Relaxed structures from a DFT study of CF2 adsorbed on amorphous Al2O3 with 7.2 F per nm²

They can include metastable forms and reference structures, such as a clean host or a free molecule. Learned potentials proposed many of the starting structures, and made any amorphous part.

A slab (Al36CF10H6O53), relaxed in r2SCAN+rVV10 with the first 52 atoms held:
106
Lattice="10.3634 0 0 -0.0736 10.699 0 0 0 28" pbc="T T F"
H 0.559 4.656 5
H 9.607 0.713 5.199
H 5.632 10.403 5.731
O 0.467 5.129 5.829
O 9.748 10.666 5.761
H 9.216 6.821 6.071
O 5.081 10.394 6.52
H 5.85 3.325 6.611
H 1.074 0.032 6.696
O 8.667 6.339 6.703
O 9.895 2.857 6.856
O 7.309 9.059 6.923
O 7.394 1.112 7.008
O 5.21 2.731 7.013
O 2.407 3.369 7.13
Al 9.449 4.684 7.081
Al 1.776 5.05 7.104
O 2.843 6.349 7.106
Al 8.641 10.293 7.097
O 1.708 0.529 7.281
Al 1.059 2.227 7.485
Al 5.694 1.061 7.626
O 7.882 4.029 7.639
O 9.609 8.793 7.656
Al 8.473 2.212 7.85
Al 5.698 9.097 7.78
Al 8.071 7.673 7.858
O 3.776 9.044 8.201
Al 3.864 3.176 8.336
O 0.419 4.942 8.326
O 9.387 0.712 8.424
Al 3.141 7.388 8.432
O 4.031 1.361 8.509
O 6.329 7.542 8.528
Al 2.936 10.63 8.5
O 5.972 10.427 8.972
Al 6.879 4.149 9.114
O 0.801 2.328 9.245
O 5.134 4.168 9.174
Al 10.305 8.272 9.16
O 1.593 7.613 9.329
O 9.011 7.104 9.36
O 7.605 2.534 9.503
O 2.728 4.054 9.619
Al 0.226 0.58 9.739
O 4.096 6.629 9.674
Al 0.954 4.024 9.782
O 1.936 10.629 9.955
O 7.274 5.504 10.122
Al 5.875 6.843 10.183
O 9.971 9.604 10.252
Al 4.009 4.947 10.604
Al 8.877 5.946 10.709
Al 5.892 10.092 10.683
O 10.067 4.609 10.889
Al 8.131 1.841 11.043
Al 1.986 7.236 11.041
O 9.81 1.268 11.226
O 6.341 8.376 11.213
O 7.012 0.563 11.469
O 2.485 5.626 11.532
O 5.218 5.711 11.641
O 0.303 7.431 11.653
Al 2.601 10.426 11.685
O 4.459 10.549 11.659
Al 10.074 9.137 11.903
O 2.769 8.524 11.978
O 8.048 3.243 12.108
O 2.299 1.426 12.326
O 5.217 2.493 12.301
O 8.61 5.901 12.536
O 0.901 10.178 12.586
Al 0.451 1.198 12.748
Al 9.554 4.277 12.711
Al 5.745 0.691 12.939
F 0.427 3.003 12.923
O 8.838 8.509 12.943
Al 7.054 8.487 12.962
Al 3.614 2.327 13.051
Al 6.636 3.161 13.193
Al 2.264 5.22 13.271
Al 5.136 5.955 13.371
Al 9.972 6.96 13.354
O 0.554 5.431 13.473
O 3.217 3.873 13.595
Al 2.764 8.138 13.72
O 6.598 9.997 13.68
O 6.482 7.054 13.813
O 3.473 6.518 13.857
O 9.52 1.169 14.038
O 6.159 4.639 14.006
F 4.27 1.032 14.058
O 6.819 1.681 14.08
F 1.065 7.874 14.151
Al 7.679 5.649 14.31
O 8.724 4.083 14.394
Al 7.918 0.396 14.661
F 3.43 9.305 14.65
F 9.022 6.74 14.865
Al 9.427 2.623 15.135
F 8.253 9.893 15.74
F 0.525 2.957 15.831
F 8.299 1.81 16.138
C 7.038 5.538 16.343
F 6.035 6.155 16.836
F 7.469 4.701 17.205

A slab (Al36CF10H6O53), relaxed in r2SCAN+rVV10 with the first 52 atoms held:
106
Lattice="10.3634 0 0 -0.0736 10.699 0 0 0 28" pbc="T T F"
H 0.559 4.656 5
H 9.607 0.713 5.199
H 5.632 10.403 5.731
O 0.467 5.129 5.829
O 9.748 10.666 5.761
H 9.216 6.821 6.071
O 5.081 10.394 6.52
H 5.85 3.325 6.611
H 1.074 0.032 6.696
O 8.667 6.339 6.703
O 9.895 2.857 6.856
O 7.309 9.059 6.923
O 7.394 1.112 7.008
O 5.21 2.731 7.013
O 2.407 3.369 7.13
Al 9.449 4.684 7.081
Al 1.776 5.05 7.104
O 2.843 6.349 7.106
Al 8.641 10.293 7.097
O 1.708 0.529 7.281
Al 1.059 2.227 7.485
Al 5.694 1.061 7.626
O 7.882 4.029 7.639
O 9.609 8.793 7.656
Al 8.473 2.212 7.85
Al 5.698 9.097 7.78
Al 8.071 7.673 7.858
O 3.776 9.044 8.201
Al 3.864 3.176 8.336
O 0.419 4.942 8.326
O 9.387 0.712 8.424
Al 3.141 7.388 8.432
O 4.031 1.361 8.509
O 6.329 7.542 8.528
Al 2.936 10.63 8.5
O 5.972 10.427 8.972
Al 6.879 4.149 9.114
O 0.801 2.328 9.245
O 5.134 4.168 9.174
Al 10.305 8.272 9.16
O 1.593 7.613 9.329
O 9.011 7.104 9.36
O 7.605 2.534 9.503
O 2.728 4.054 9.619
Al 0.226 0.58 9.739
O 4.096 6.629 9.674
Al 0.954 4.024 9.782
O 1.936 10.629 9.955
O 7.274 5.504 10.122
Al 5.875 6.843 10.183
O 9.971 9.604 10.252
Al 4.009 4.947 10.604
Al 8.877 5.946 10.709
Al 5.892 10.092 10.683
O 10.068 4.608 10.89
Al 8.131 1.841 11.043
Al 1.986 7.236 11.041
O 9.81 1.268 11.226
O 6.341 8.376 11.213
O 7.012 0.563 11.469
O 2.485 5.626 11.532
O 5.218 5.711 11.641
O 0.303 7.43 11.653
Al 2.601 10.425 11.685
O 4.458 10.548 11.659
Al 10.073 9.137 11.903
O 2.769 8.524 11.979
O 8.047 3.243 12.108
O 2.298 1.425 12.326
O 5.216 2.493 12.3
O 8.61 5.901 12.536
O 0.9 10.177 12.586
Al 0.45 1.198 12.748
Al 9.554 4.276 12.712
Al 5.744 0.69 12.939
F 0.426 3.002 12.925
O 8.838 8.509 12.943
Al 7.054 8.487 12.962
Al 3.613 2.326 13.051
Al 6.634 3.162 13.191
Al 2.263 5.219 13.271
Al 5.136 5.955 13.371
Al 9.971 6.96 13.353
O 0.553 5.43 13.473
O 3.215 3.872 13.595
Al 2.764 8.137 13.721
O 6.597 9.997 13.68
O 6.482 7.054 13.813
O 3.473 6.518 13.856
O 9.519 1.167 14.039
O 6.159 4.639 14.004
F 4.269 1.031 14.058
O 6.818 1.681 14.079
F 1.065 7.874 14.152
Al 7.678 5.648 14.31
O 8.724 4.083 14.395
Al 7.916 0.397 14.662
F 3.431 9.303 14.65
F 9.021 6.738 14.865
Al 9.425 2.621 15.135
F 8.25 9.893 15.741
F 0.521 2.956 15.837
F 8.296 1.809 16.137
C 7.055 5.554 16.352
F 6.033 6.142 16.842
F 7.538 4.769 17.234

A slab (Al36CF10H6O53), relaxed in r2SCAN+rVV10 with the first 52 atoms held:
106
Lattice="10.3634 0 0 -0.0736 10.699 0 0 0 28" pbc="T T F"
H 0.559 4.656 5
H 9.607 0.713 5.199
H 5.632 10.403 5.731
O 0.467 5.129 5.829
O 9.748 10.666 5.761
H 9.216 6.821 6.071
O 5.081 10.394 6.52
H 5.85 3.325 6.611
H 1.074 0.032 6.696
O 8.667 6.339 6.703
O 9.895 2.857 6.856
O 7.309 9.059 6.923
O 7.394 1.112 7.008
O 5.21 2.731 7.013
O 2.407 3.369 7.13
Al 9.449 4.684 7.081
Al 1.776 5.05 7.104
O 2.843 6.349 7.106
Al 8.641 10.293 7.097
O 1.708 0.529 7.281
Al 1.059 2.227 7.485
Al 5.694 1.061 7.626
O 7.882 4.029 7.639
O 9.609 8.793 7.656
Al 8.473 2.212 7.85
Al 5.698 9.097 7.78
Al 8.071 7.673 7.858
O 3.776 9.044 8.201
Al 3.864 3.176 8.336
O 0.419 4.942 8.326
O 9.387 0.712 8.424
Al 3.141 7.388 8.432
O 4.031 1.361 8.509
O 6.329 7.542 8.528
Al 2.936 10.63 8.5
O 5.972 10.427 8.972
Al 6.879 4.149 9.114
O 0.801 2.328 9.245
O 5.134 4.168 9.174
Al 10.305 8.272 9.16
O 1.593 7.613 9.329
O 9.011 7.104 9.36
O 7.605 2.534 9.503
O 2.728 4.054 9.619
Al 0.226 0.58 9.739
O 4.096 6.629 9.674
Al 0.954 4.024 9.782
O 1.936 10.629 9.955
O 7.274 5.504 10.122
Al 5.875 6.843 10.183
O 9.971 9.604 10.252
Al 4.009 4.947 10.604
Al 8.882 5.928 10.707
Al 5.917 10.089 10.673
O 10.071 4.585 10.905
Al 1.992 7.25 11.044
Al 8.137 1.85 11.061
O 9.83 1.275 11.247
O 6.343 8.384 11.21
O 7.05 0.531 11.505
O 2.47 5.634 11.524
O 5.207 5.732 11.642
O 4.484 10.578 11.619
O 0.318 7.468 11.672
Al 2.649 10.418 11.654
Al 10.091 9.167 11.909
O 2.805 8.53 11.966
O 2.376 1.476 12.231
O 8.073 3.211 12.165
O 5.29 2.518 12.318
O 8.615 5.948 12.499
O 0.967 10.208 12.531
Al 0.615 1.255 12.652
Al 9.532 4.278 12.784
Al 5.744 0.725 12.894
O 8.818 8.595 12.947
Al 3.666 2.373 13.016
F 0.394 2.973 13.011
Al 7.026 8.506 12.951
Al 6.699 3.19 13.303
Al 2.242 5.246 13.266
Al 9.94 6.966 13.339
Al 5.102 5.967 13.377
O 0.533 5.437 13.496
O 3.199 3.892 13.559
Al 2.742 8.163 13.721
O 6.408 9.94 13.746
O 6.443 7.091 13.831
O 3.44 6.541 13.851
F 4.248 1.048 14.015
O 6.115 4.675 14.02
O 9.889 0.945 14.122
O 6.777 1.668 14.15
F 1.035 7.905 14.134
O 8.633 4.207 14.38
Al 7.571 5.734 14.413
F 3.358 9.374 14.624
F 8.96 6.839 14.837
C 9.276 0.232 14.917
Al 7.233 0.261 15.072
F 9.971 10.19 15.701
Al 8.715 3.955 16.122
F 7.52 5.291 16.229
F 8.132 2.441 16.495
F 6.665 10.478 16.557
F 10.125 4.372 16.849
